Relaxed crystal structures

LiV4O10 (Pmn21), relaxed in r2SCAN+U:
{"group": "Pmn2_1", "cell": {"a": 3.578, "b": 9.786, "c": 10.481}, "sites": [["Li", "2a", 0, 0.9035, 0.21], ["V", "2a", 0, 0.1183, 0.4793], ["V", "2a", 0, 0.8188, 0.6015], ["V", "2a", 0, 0.6319, -0.0259], ["V", "2a", 0, 0.3202, 0.8988], ["O", "2a", 0, 0.9956, 0.6215], ["O", "2a", 0, 0.2332, 0.7689], ["O", "2a", 0, 0.0168, 0.3588], ["O", "2a", 0, 0.319, 0.4445], ["O", "2a", 0, 0.1938, 0.0444], ["O", "2a", 0, 0.4923, 0.8575], ["O", "2a", 0, 0.7529, 0.7395], ["O", "2a", 0, 0.5499, 0.1029], ["O", "2a", 0, 0.8255, 0.027], ["O", "2a", 0, 0.6845, 0.4558]]}
